Relaxed point defects in Hf2Sn (P63/mmc)

Each is one defect in a periodic cell, named by the atoms that it adds and removes. Nearby atoms may have rearranged, and its site needn't be the most stable one. Unless it was free, the lattice is the bulk crystal's, which may come from another functional.

One interstitial O atom (Hf32OSn16), relaxed in r2SCAN with the lattice free:
49
Lattice="-4.9587 -8.8057 0 -9.9173 0 0 0 -0.0001 -11.8631" pbc="T T T"
O -4.956 -7.83 -10.384
Hf -12.691 -7.241 -10.384
Hf -7.139 -7.241 -10.384
Sn -9.915 -5.971 -10.384
Sn -4.956 -5.28 -10.384
Hf -9.915 -3.04 -10.384
Hf -4.956 -2.541 -10.384
Sn -7.507 -1.409 -10.384
Sn -2.406 -1.409 -10.384
Hf -9.915 -8.723 -8.883
Hf -12.404 -4.422 -8.884
Hf -7.426 -4.422 -8.884
Hf -9.915 -0.258 -8.738
Sn -12.421 -7.37 -7.427
Sn -7.409 -7.37 -7.427
Hf -9.915 -5.888 -7.4
Hf -4.956 -5.864 -7.406
Sn -9.915 -3.003 -7.396
Sn -4.956 -2.956 -7.422
Hf -7.42 -1.477 -7.405
Hf -2.493 -1.477 -7.405
Hf -12.395 -4.43 -5.929
Hf -7.435 -4.43 -5.929
Hf -9.915 -0.045 -5.873
Hf -4.956 -0.023 -5.932
Hf -12.378 -7.337 -4.452
Hf -7.452 -7.337 -4.452
Sn -9.915 -5.86 -4.452
Sn -4.956 -5.876 -4.452
Hf -9.915 -2.951 -4.452
Hf -4.956 -2.954 -4.452
Sn -7.428 -1.469 -4.452
Sn -2.484 -1.469 -4.452
Hf -12.395 -4.43 -2.975
Hf -7.435 -4.43 -2.975
Hf -9.915 -0.045 -3.032
Hf -4.956 -0.023 -2.973
Sn -12.421 -7.37 -1.477
Sn -7.409 -7.37 -1.477
Hf -9.915 -5.888 -1.504
Hf -4.956 -5.864 -1.498
Sn -9.915 -3.003 -1.508
Sn -4.956 -2.956 -1.482
Hf -7.42 -1.477 -1.5
Hf -2.493 -1.477 -1.5
Hf -9.915 -0.258 -0.166
Hf -9.915 -8.723 -0.021
Hf -12.404 -4.422 -0.02
Hf -7.426 -4.422 -0.02
